Relaxed structures from a DFT study of N at the asymmetric 82° grain boundary (-1 3 -2)/(-1 0 1) in C54 TiSi2

They can include metastable forms and reference structures, such as a clean host or a free molecule. Learned potentials proposed many of the starting structures, and made any amorphous part.

A form of the boundary (N8Si120Ti60), relaxed in r2SCAN:
188
Lattice="8.2465 0 -0.0031 0.0123 9.7648 -0.0005 2.2787 1.6988 32.2211" pbc="T T T"
Si 5.517 6.391 0.501
Ti 8.258 6.408 0.526
Si 3.464 8.831 0.513
Ti 6.194 8.839 0.546
Si 2.738 6.415 0.568
Si 0.683 8.862 0.559
Si 3.475 2.049 1.502
Ti 6.209 2.081 1.533
Si 1.399 4.511 1.508
Ti 4.137 4.522 1.548
Si 0.699 2.086 1.563
Si 6.862 4.549 1.557
Si 7.598 0.219 2.58
Si 4.811 0.251 2.647
Si 1.39 7.549 2.569
Ti 4.134 7.558 2.616
Si 6.872 7.581 2.65
Ti 2.081 0.237 2.658
Si 7.594 3.218 3.525
Ti 2.122 3.227 3.584
Si 4.853 3.213 3.597
Si 2.692 5.704 3.649
Si 5.529 5.668 3.574
Ti 8.237 5.689 3.655
Si 3.518 1.367 4.704
Ti 6.24 1.395 4.706
Si 0.708 1.464 4.71
Si 5.583 8.692 4.658
Ti 8.3 8.738 4.691
Si 2.728 8.771 4.807
Si 3.637 4.297 5.485
Si 0.645 4.242 5.558
Si 1.409 6.767 5.555
Ti 4.089 6.865 5.643
Ti 6.213 4.436 5.685
Si 6.931 6.939 5.849
Si 7.608 2.559 6.746
Si 1.435 9.932 6.699
Si 4.885 2.521 6.837
Ti 2.2 2.611 6.802
Ti 4.282 9.727 6.814
Si 7.092 9.872 6.769
Si 2.105 5.195 7.231
Si 5.159 5.995 7.636
N 6.881 6.41 7.674
N 4.516 7.69 7.666
Si 2.723 0.884 8.718
Ti 6.357 8.341 8.724
Si 5.689 1.18 8.799
Ti 8.348 1.296 8.816
Si 3.669 3.531 8.794
Ti 6.339 3.728 8.824
Ti 8.525 6.22 8.848
Si 0.806 3.757 8.857
N 4.605 5.035 8.926
N 1.915 7.47 8.86
Si 3.461 8.222 8.932
Si 0.666 8.696 9.06
Ti 2.254 2.533 10.758
Si 5.013 2.512 10.834
Ti 4.184 9.87 10.782
Si 7.64 2.522 10.916
Ti 4.273 4.989 10.914
Si 7.104 4.973 10.931
Si 7.586 7.397 10.929
Si 4.907 7.461 10.938
Si 6.974 9.832 10.865
Si 1.491 4.963 10.961
Ti 2.117 7.423 10.975
Si 1.461 9.896 11.003
Si 3.515 1.348 12.958
Ti 6.299 1.369 12.964
Si 9.054 1.384 13.032
Si 2.894 3.778 12.974
Si 5.562 3.811 12.996
Ti 8.353 3.823 12.972
Si 3.515 6.251 13.013
Ti 6.291 6.263 12.98
Si 9.073 6.262 13.044
Si 2.898 8.688 13.017
Si 5.542 8.708 12.979
Ti 8.324 8.703 12.997
Ti 4.225 2.645 15.054
Si 7.008 2.644 15.067
Si 1.454 2.655 15.076
Ti 2.184 5.088 15.063
Si 4.958 5.087 15.075
Si 7.632 5.084 15.074
Si 1.454 7.534 15.089
Ti 4.233 7.545 15.071
Si 7.016 7.534 15.076
Ti 2.179 9.985 15.067
Si 4.963 9.981 15.078
Si 7.63 9.971 15.078
Si 2.895 1.491 17.144
Si 5.563 1.481 17.144
Si 3.509 3.928 17.146
Si 9.072 3.928 17.133
Si 2.893 6.378 17.148
Si 5.568 6.375 17.147
Si 9.071 8.806 17.147
Ti 8.346 1.477 17.155
Ti 6.293 3.917 17.151
Ti 8.341 6.374 17.159
Si 3.518 8.818 17.155
Ti 6.3 8.817 17.169
Ti 2.201 2.759 19.225
Si 4.983 2.754 19.243
Si 7.628 2.774 19.205
Si 1.452 5.2 19.178
Ti 4.235 5.199 19.242
Si 7.01 5.211 19.209
Ti 2.173 7.639 19.25
Si 4.963 7.651 19.226
Si 7.631 7.684 19.248
Si 1.472 10.078 19.19
Ti 4.227 10.093 19.258
Si 7.01 10.114 19.264
Si 9.065 1.566 21.219
Ti 8.408 4.039 21.247
Si 5.618 4 21.284
Si 2.94 4.065 21.293
Si 3.421 6.489 21.291
Ti 6.252 6.473 21.308
Si 9.035 6.499 21.261
Si 2.886 8.94 21.306
Si 3.551 1.63 21.357
Ti 6.342 1.591 21.44
Si 5.512 8.95 21.388
Ti 8.271 8.929 21.464
Si 9.859 2.766 23.162
Si 7.065 3.24 23.29
N 5.92 6.427 23.296
N 8.61 3.991 23.362
Ti 2.001 5.242 23.374
Ti 4.187 7.734 23.398
Si 9.719 7.705 23.365
Si 6.856 7.931 23.428
Ti 2.178 10.166 23.406
Si 4.837 10.282 23.424
Ti 4.168 3.121 23.498
Si 7.803 10.577 23.504
N 3.645 5.052 24.548
N 6.01 3.772 24.556
Si 5.367 5.467 24.586
Si 8.421 6.266 24.991
Ti 6.243 1.735 25.408
Si 5.641 8.94 25.385
Ti 8.325 8.851 25.42
Si 9.091 1.53 25.523
Si 3.433 1.59 25.453
Si 2.917 8.903 25.476
Si 3.595 4.523 26.373
Ti 4.312 7.026 26.537
Ti 6.437 4.597 26.579
Si 9.117 4.695 26.667
Si 6.888 7.165 26.737
Si 9.88 7.22 26.664
Si 7.797 2.691 27.415
Ti 2.225 2.724 27.531
Si 9.818 9.998 27.512
Ti 4.286 10.067 27.516
Si 7.007 10.095 27.518
Si 4.943 2.77 27.564
Ti 2.288 5.773 28.567
Si 4.997 5.794 28.648
Si 7.834 5.758 28.573
Si 5.672 8.249 28.625
Ti 8.404 8.235 28.638
Si 2.931 8.244 28.697
Si 3.653 3.881 29.572
Ti 6.391 3.904 29.606
Si 2.927 11.243 29.642
Si 5.714 11.211 29.575
Ti 8.444 11.225 29.564
Si 9.135 3.913 29.653
Si 3.663 6.913 30.665
Ti 6.388 6.94 30.674
Si 9.127 6.951 30.714
Ti 4.317 9.381 30.689
Si 7.051 9.413 30.72
Si 9.827 9.376 30.659
Ti 4.332 2.623 31.676
Si 7.062 2.631 31.709
Si 9.842 2.6 31.663
Si 7.787 5.047 31.654
Ti 2.267 5.054 31.696
Si 5.008 5.071 31.721

A form of the boundary (N8Si120Ti60), relaxed in r2SCAN:
188
Lattice="8.2465 0 -0.0049 0.0123 9.7648 0.008 1.8613 1.3556 32.0678" pbc="T T T"
Si 2.747 6.399 0.539
Si 5.53 6.373 0.48
Ti 8.265 6.394 0.507
Si 0.693 8.841 0.533
Si 3.469 8.82 0.487
Ti 6.193 8.828 0.529
Si 3.454 2.073 1.534
Si 1.394 4.518 1.547
Si 0.684 2.109 1.589
Ti 6.188 2.105 1.564
Ti 4.139 4.533 1.569
Si 6.866 4.557 1.58
Si 7.585 0.231 2.548
Si 1.428 7.522 2.526
Ti 2.065 0.231 2.632
Si 4.795 0.245 2.637
Ti 4.169 7.538 2.573
Si 6.899 7.559 2.624
Si 7.568 3.27 3.606
Si 5.555 5.655 3.588
Ti 2.068 3.251 3.656
Si 4.778 3.27 3.68
Si 2.741 5.708 3.654
Ti 8.285 5.705 3.701
Ti 6.186 1.401 4.643
Si 5.64 8.678 4.629
Ti 8.339 8.711 4.589
Si 0.639 1.435 4.691
Si 3.476 1.358 4.671
Si 2.797 8.716 4.707
Si 1.575 6.712 5.59
Ti 4.201 6.861 5.643
Si 3.453 4.372 5.692
Ti 6.143 4.447 5.74
Si 0.644 4.396 5.804
Si 7.073 6.917 5.873
Si 1.449 9.804 6.594
Si 6.93 9.826 6.65
Si 7.512 2.495 6.719
Si 4.775 2.467 6.77
Ti 4.234 9.663 6.772
Ti 2.025 2.522 6.864
N 7.665 7.062 7.629
N 4.489 7.585 7.634
Si 5.097 5.841 7.732
Ti 2.151 5.445 7.931
Si 0.552 8.317 8.247
Si 2.582 0.769 8.71
Si 8.719 3.651 8.734
N 1.908 7.309 8.741
Ti 6.177 8.37 8.72
Si 5.566 1.089 8.755
Ti 8.211 1.053 8.76
Si 3.515 3.271 8.751
Ti 6.057 3.626 8.784
N 4.023 4.976 8.784
Si 7.321 5.82 8.856
Si 3.394 8.194 8.864
Ti 1.999 2.391 10.701
Si 4.763 2.392 10.817
Si 7.461 2.364 10.818
Ti 3.962 4.847 10.849
Ti 1.949 7.238 10.837
Si 7.328 7.213 10.84
Si 1.226 9.716 10.839
Ti 4.032 9.733 10.759
Si 6.859 9.692 10.82
Si 1.31 4.785 10.905
Si 4.713 7.295 10.888
Si 6.666 4.697 10.985
Si 3.292 1.187 12.899
Ti 6.088 1.219 12.895
Si 8.886 1.22 12.921
Si 2.661 3.62 12.91
Ti 8.126 3.659 12.901
Ti 6.07 6.109 12.919
Si 8.841 6.096 12.938
Si 2.691 8.528 12.921
Ti 8.149 8.528 12.877
Si 5.357 8.559 12.907
Si 5.304 3.652 12.96
Si 3.282 6.088 12.959
Si 1.222 2.488 15.006
Ti 4.002 2.487 14.99
Si 6.79 2.483 14.998
Ti 1.956 4.928 14.991
Si 4.726 4.93 15.013
Si 7.408 4.924 15.006
Si 1.245 7.383 15.005
Ti 4.026 7.387 14.991
Si 6.82 7.382 14.992
Ti 1.974 9.828 14.986
Si 4.76 9.827 14.999
Si 7.434 9.816 14.977
Si 2.667 1.33 17.091
Si 5.342 1.32 17.068
Ti 8.128 1.319 17.082
Si 3.281 3.765 17.076
Ti 6.075 3.76 17.077
Si 8.856 3.764 17.063
Si 2.693 6.223 17.062
Si 5.375 6.216 17.054
Ti 8.145 6.218 17.077
Si 3.312 8.664 17.07
Ti 6.099 8.66 17.078
Si 8.879 8.659 17.061
Si 7.41 2.619 19.146
Ti 4.031 5.038 19.149
Si 1.26 5.051 19.13
Si 6.819 5.059 19.109
Si 4.798 7.495 19.107
Si 1.215 9.927 19.147
Ti 1.952 2.618 19.191
Si 4.744 2.588 19.161
Ti 1.976 7.487 19.167
Si 7.44 7.526 19.158
Ti 4.013 9.927 19.172
Si 6.809 9.959 19.169
Si 3.435 6.449 21.082
Si 8.875 1.431 21.229
Si 3.242 1.455 21.248
Si 2.773 3.933 21.228
Si 5.388 3.852 21.18
Ti 8.152 3.908 21.231
Ti 6.14 6.299 21.218
Si 8.792 6.361 21.163
Si 2.64 8.782 21.249
Ti 6.069 1.414 21.309
Si 5.338 8.755 21.251
Ti 8.103 8.756 21.367
Si 6.707 2.953 23.204
Si 2.78 5.327 23.212
Ti 3.924 2.776 23.348
N 8.193 3.838 23.326
N 6.078 6.171 23.284
Si 1.382 7.496 23.334
Ti 4.044 7.521 23.284
Si 6.587 7.876 23.317
Ti 1.89 10.094 23.308
Si 4.535 10.058 23.313
Si 7.519 10.378 23.358
Si 9.55 2.829 23.821
Ti 7.951 5.701 24.136
Si 5.004 5.306 24.336
N 5.612 3.561 24.434
N 2.437 4.084 24.438
Ti 8.076 8.625 25.204
Ti 5.867 1.484 25.296
Si 2.589 8.651 25.349
Si 5.327 8.679 25.298
Si 3.172 1.32 25.418
Si 8.652 1.343 25.474
Si 3.028 4.23 26.195
Ti 3.958 6.7 26.328
Si 9.457 6.75 26.264
Ti 5.901 4.286 26.424
Si 6.649 6.775 26.376
Si 8.526 4.435 26.478
Si 7.304 2.431 27.36
Si 4.461 2.468 27.439
Ti 3.916 9.746 27.425
Si 9.462 9.712 27.377
Si 6.625 9.789 27.397
Ti 1.763 2.436 27.479
Ti 1.816 5.442 28.367
Si 7.36 5.438 28.414
Si 5.323 7.877 28.388
Ti 8.033 7.895 28.412
Si 4.546 5.492 28.479
Si 2.533 7.877 28.461
Si 3.202 3.588 29.444
Si 5.306 10.902 29.431
Ti 8.037 10.916 29.436
Ti 5.932 3.608 29.495
Si 8.673 3.624 29.541
Si 2.516 10.915 29.52
Si 3.235 6.589 30.488
Ti 5.962 6.614 30.499
Si 8.707 6.628 30.521
Ti 3.913 9.042 30.504
Si 9.417 9.038 30.479
Si 6.647 9.074 30.534
Ti 3.908 2.319 31.539
Si 9.408 2.305 31.535
Si 7.354 4.748 31.528
Si 6.633 2.327 31.581
Ti 1.836 4.753 31.561
Si 4.571 4.774 31.588

A form of the boundary (N8Si120Ti60), relaxed in r2SCAN:
188
Lattice="8.2465 0 0.0026 0.0123 9.7648 0.0117 2.0501 1.1565 32.1223" pbc="T T T"
Si 2.745 6.396 0.535
Si 5.53 6.36 0.475
Ti 8.27 6.379 0.503
Si 0.688 8.837 0.521
Si 3.47 8.813 0.472
Ti 6.195 8.822 0.516
Si 3.461 2.097 1.534
Si 1.406 4.53 1.548
Si 0.673 2.138 1.594
Ti 6.19 2.106 1.573
Ti 4.139 4.538 1.587
Si 6.866 4.557 1.595
Si 7.593 0.215 2.531
Si 1.433 7.525 2.517
Si 4.8 0.245 2.6
Ti 2.052 0.26 2.557
Ti 4.159 7.528 2.576
Si 6.904 7.538 2.594
Si 7.577 3.247 3.615
Si 5.543 5.659 3.633
Ti 2.092 3.27 3.661
Si 4.805 3.266 3.708
Si 2.704 5.748 3.732
Ti 8.293 5.701 3.724
Si 2.965 8.825 4.467
Si 5.623 8.662 4.575
Ti 8.374 8.685 4.582
Ti 6.22 1.348 4.664
Si 0.698 1.412 4.682
Si 3.458 1.39 4.726
Si 3.477 4.35 5.717
Ti 4.131 6.879 5.655
Si 6.903 6.906 5.748
Si 0.583 4.255 5.834
Ti 6.186 4.416 5.781
Si 1.463 6.551 5.807
N 1.985 8.301 5.913
Si 7.528 2.366 6.736
Ti 4.281 9.615 6.74
Si 7.02 9.658 6.661
Si 1.248 9.803 6.687
Si 4.84 2.403 6.784
Ti 2.07 2.459 6.877
N 4.531 7.556 7.633
Si 5.163 5.832 7.723
Si 7.543 5.678 7.869
Ti 2.097 5.293 8.096
Si 2.646 0.67 8.708
N 1.998 7.212 8.726
Ti 6.274 8.179 8.699
Ti 8.283 0.927 8.783
Si 5.636 0.96 8.77
Si 3.624 3.198 8.752
Ti 6.119 3.518 8.793
Si 8.681 3.53 8.838
N 4.167 4.907 8.799
Si 3.465 8.122 8.895
Si 8.807 8.167 9.023
Ti 2.09 2.284 10.678
Si 4.865 2.304 10.817
Si 7.507 2.259 10.844
Ti 4.103 4.771 10.847
Ti 4.13 9.639 10.795
Si 1.337 4.739 10.894
Si 6.909 4.696 10.88
Ti 2.095 7.15 10.899
Si 7.598 7.091 10.865
Si 4.912 7.209 10.877
Si 1.346 9.595 10.892
Si 6.933 9.557 10.865
Si 3.397 1.108 12.917
Ti 6.183 1.119 12.929
Si 2.771 3.537 12.898
Si 5.447 3.575 12.941
Ti 8.236 3.573 12.911
Ti 6.212 6.012 12.936
Si 5.467 8.45 12.933
Si 8.96 1.131 12.958
Si 3.417 5.999 12.967
Si 8.983 6.012 12.984
Si 2.803 8.443 12.963
Ti 8.242 8.453 12.96
Si 1.343 2.402 15.018
Ti 4.115 2.4 15
Si 6.899 2.392 15.019
Ti 2.082 4.832 15.007
Si 4.851 4.835 15.022
Si 7.524 4.833 15.025
Si 1.356 7.283 15.043
Ti 4.135 7.288 15.023
Si 6.922 7.288 15.025
Ti 2.073 9.734 15.012
Si 4.86 9.733 15.025
Si 7.532 9.726 15.028
Si 2.787 1.234 17.093
Si 5.459 1.227 17.095
Ti 8.246 1.226 17.108
Si 3.397 3.672 17.096
Ti 6.184 3.672 17.098
Si 8.963 3.676 17.077
Si 2.795 6.127 17.095
Si 5.468 6.124 17.098
Ti 8.237 6.127 17.113
Si 3.42 8.568 17.101
Ti 6.204 8.56 17.12
Si 8.976 8.557 17.103
Si 1.336 4.948 19.136
Ti 2.077 2.506 19.161
Si 4.852 2.51 19.187
Si 7.516 2.516 19.157
Ti 4.107 4.947 19.185
Si 6.902 4.961 19.153
Ti 2.083 7.387 19.21
Si 4.872 7.385 19.179
Si 7.548 7.423 19.222
Si 1.359 9.829 19.162
Ti 4.136 9.841 19.192
Si 6.922 9.852 19.203
Si 8.973 1.365 21.228
Si 5.407 3.751 21.243
Ti 8.224 3.81 21.221
Si 8.982 6.22 21.226
Si 3.41 6.264 21.24
Ti 6.189 1.321 21.325
Si 3.386 1.403 21.256
Si 2.721 3.869 21.256
Ti 6.216 6.189 21.274
Si 2.812 8.7 21.276
Si 5.454 8.656 21.303
Ti 8.229 8.675 21.442
Si 1.512 2.792 23.098
Si 6.854 2.837 23.225
N 6.152 6.053 23.321
Si 1.638 7.429 23.282
Ti 4.2 7.442 23.328
Ti 2.036 10.033 23.337
Si 4.683 10 23.35
Ti 4.045 2.781 23.421
N 8.321 3.747 23.394
Si 6.695 7.761 23.369
Si 7.673 10.29 23.412
Ti 8.222 5.667 24.025
Si 2.776 5.282 24.252
Si 5.156 5.127 24.397
N 5.788 3.403 24.487
Ti 8.249 8.501 25.243
Si 5.479 8.557 25.336
Si 9.071 1.157 25.433
Ti 6.038 1.344 25.381
Si 2.791 8.593 25.385
Si 3.299 1.302 25.459
N 8.334 2.659 26.207
Si 8.856 4.409 26.314
Ti 4.133 6.544 26.339
Si 9.736 6.704 26.286
Si 3.416 4.054 26.372
Si 6.842 6.61 26.404
Ti 6.188 4.08 26.465
Si 9.621 9.548 27.438
Si 6.861 9.57 27.394
Ti 1.945 2.275 27.538
Si 4.696 2.297 27.545
Ti 4.099 9.612 27.456
Si 7.354 2.134 27.653
Si 7.615 5.211 28.388
Ti 2.026 5.259 28.396
Si 5.514 7.694 28.413
Si 4.776 5.3 28.488
Si 2.742 7.713 28.505
Ti 8.227 7.69 28.459
Si 3.415 3.421 29.526
Ti 6.16 3.431 29.544
Si 5.519 10.715 29.521
Si 8.886 3.435 29.603
Si 2.726 10.745 29.589
Ti 8.267 10.7 29.563
Si 3.453 6.403 30.525
Ti 6.18 6.422 30.534
Si 9.646 8.822 30.526
Ti 4.129 8.854 30.547
Si 8.913 6.43 30.572
Si 6.858 8.863 30.586
Ti 4.124 2.138 31.604
Si 6.849 2.147 31.648
Si 9.631 2.123 31.6
Ti 2.049 4.58 31.617
Si 4.789 4.599 31.645
Si 7.574 4.563 31.585

A form of the boundary (N8Si120Ti60), relaxed in r2SCAN:
188
Lattice="8.2465 0 -0.0005 0.0123 9.7648 0.0109 2.0649 1.3681 32.1331" pbc="T T T"
Si 2.745 6.407 0.543
Si 5.524 6.377 0.488
Ti 8.263 6.398 0.515
Si 0.691 8.848 0.54
Si 3.466 8.822 0.493
Ti 6.194 8.832 0.528
Si 3.457 2.071 1.529
Si 1.4 4.519 1.528
Si 0.685 2.107 1.588
Ti 6.191 2.093 1.564
Ti 4.135 4.531 1.568
Si 6.866 4.547 1.576
Si 1.424 7.537 2.543
Ti 2.065 0.235 2.644
Si 4.792 0.25 2.633
Si 7.584 0.222 2.568
Ti 4.158 7.549 2.58
Si 6.898 7.556 2.611
Ti 2.09 3.249 3.625
Si 7.586 3.251 3.595
Si 5.552 5.666 3.586
Ti 8.291 5.688 3.637
Si 4.799 3.264 3.683
Si 2.73 5.72 3.658
Si 5.586 8.701 4.613
Ti 8.321 8.721 4.644
Si 3.469 1.365 4.69
Ti 6.204 1.396 4.678
Si 0.671 1.454 4.723
Si 2.746 8.735 4.751
Si 3.469 4.387 5.646
Ti 4.149 6.88 5.625
Si 6.955 6.881 5.633
Si 1.462 6.764 5.664
Si 0.678 4.422 5.751
Ti 6.195 4.481 5.759
Si 7.557 2.502 6.733
Si 1.377 9.802 6.686
Si 6.99 9.817 6.716
Si 4.806 2.51 6.784
Ti 4.265 9.703 6.766
Ti 2.05 2.56 6.859
Si 5.061 5.792 7.623
N 4.641 7.573 7.664
Ti 2.181 5.466 7.836
Si 7.668 5.664 7.886
Si 2.676 0.804 8.699
Ti 8.273 1.093 8.789
Si 5.619 1.179 8.764
Si 3.533 3.315 8.769
Ti 6.109 3.668 8.777
Si 8.791 3.681 8.835
N 4.088 5 8.812
N 2.076 7.274 8.771
Si 0.718 8.381 8.764
Ti 6.185 8.476 8.757
Si 3.525 8.188 8.888
N 7.671 7.149 8.972
Ti 2.068 2.385 10.739
Si 4.843 2.424 10.84
Si 7.719 6.979 10.825
Si 1.335 9.685 10.848
Ti 4.116 9.761 10.772
Si 7.526 2.35 10.865
Si 6.864 4.708 10.916
Si 1.32 4.85 10.925
Ti 4.089 4.892 10.859
Ti 2.117 7.265 10.91
Si 6.897 9.699 10.881
Si 4.795 7.347 10.979
Si 3.387 1.211 12.924
Ti 6.176 1.239 12.934
Si 2.774 3.645 12.922
Ti 8.237 3.655 12.931
Ti 6.211 6.126 12.909
Ti 8.237 8.509 12.89
Si 8.969 1.21 12.963
Si 5.441 3.686 12.961
Si 3.415 6.113 12.991
Si 8.994 6.086 13.042
Si 2.802 8.549 12.979
Si 5.478 8.573 12.962
Si 1.339 2.503 15.024
Ti 4.114 2.505 15.016
Si 6.902 2.49 15.024
Ti 2.084 4.94 15.029
Si 4.852 4.945 15.03
Si 7.524 4.93 15.029
Si 1.357 7.397 15.048
Ti 4.136 7.399 15.036
Si 6.924 7.385 15.016
Ti 2.078 9.844 15.026
Si 4.858 9.84 15.036
Si 7.542 9.816 15.004
Si 5.463 1.328 17.096
Ti 8.244 1.325 17.106
Si 2.78 1.353 17.127
Si 3.398 3.784 17.116
Ti 6.185 3.77 17.095
Si 8.965 3.772 17.083
Si 2.797 6.239 17.102
Si 5.47 6.223 17.102
Ti 8.238 6.229 17.102
Si 3.419 8.679 17.108
Ti 6.208 8.664 17.115
Si 8.983 8.666 17.108
Si 1.328 5.083 19.09
Si 6.907 5.056 19.141
Si 4.844 2.596 19.17
Si 7.52 2.62 19.153
Ti 2.084 2.66 19.242
Ti 4.11 5.043 19.222
Ti 2.085 7.514 19.201
Si 4.881 7.483 19.171
Si 7.548 7.524 19.209
Ti 4.146 9.93 19.198
Si 1.353 9.959 19.169
Si 6.934 9.957 19.207
Si 5.527 3.822 21.153
Ti 8.205 3.904 21.222
Si 9.002 6.319 21.207
Si 3.458 6.461 21.215
Si 3.425 1.47 21.251
Si 8.987 1.484 21.284
Si 2.603 4.19 21.307
Ti 6.232 6.277 21.272
Si 5.479 8.745 21.292
Si 2.796 8.819 21.266
Ti 6.205 1.408 21.36
Ti 8.254 8.783 21.392
Si 6.797 2.981 23.244
N 2.651 4.02 23.16
N 6.234 6.169 23.32
Si 1.53 7.488 23.297
Ti 2.049 10.076 23.342
Ti 4.136 2.692 23.375
Si 9.603 2.788 23.367
N 8.246 3.895 23.361
Ti 4.213 7.501 23.355
Si 6.788 7.854 23.363
Si 4.702 9.99 23.367
Si 7.646 10.364 23.433
Si 2.654 5.505 24.246
Ti 8.141 5.702 24.295
N 5.681 3.596 24.468
Si 5.261 5.377 24.509
Ti 8.272 8.609 25.273
Si 5.516 8.658 25.348
Si 3.331 1.352 25.416
Si 8.944 1.367 25.446
Ti 6.057 1.465 25.366
Si 2.764 8.667 25.399
Ti 4.126 6.688 26.373
Si 9.644 6.747 26.381
Si 3.367 4.287 26.498
Ti 6.172 4.289 26.506
Si 8.86 4.405 26.468
Si 6.853 6.782 26.485
Si 7.576 2.434 27.38
Si 9.651 9.715 27.409
Si 6.853 9.804 27.441
Ti 2.001 2.448 27.488
Si 4.735 2.468 27.519
Ti 4.118 9.773 27.454
Si 5.523 7.904 28.449
Si 7.592 5.449 28.473
Ti 2.031 5.481 28.494
Si 4.769 5.503 28.546
Si 2.735 7.918 28.537
Ti 8.231 7.919 28.507
Si 3.424 3.612 29.52
Si 5.53 10.919 29.499
Ti 8.256 10.934 29.488
Ti 6.163 3.62 29.552
Si 8.898 3.632 29.589
Si 2.737 10.946 29.563
Si 9.637 9.062 30.544
Si 3.456 6.622 30.556
Ti 6.187 6.638 30.563
Si 8.922 6.65 30.603
Ti 4.13 9.076 30.568
Si 6.864 9.098 30.603
Ti 4.128 2.337 31.604
Si 6.855 2.347 31.638
Si 9.631 2.321 31.592
Ti 2.059 4.771 31.616
Si 4.797 4.792 31.643
Si 7.576 4.762 31.588
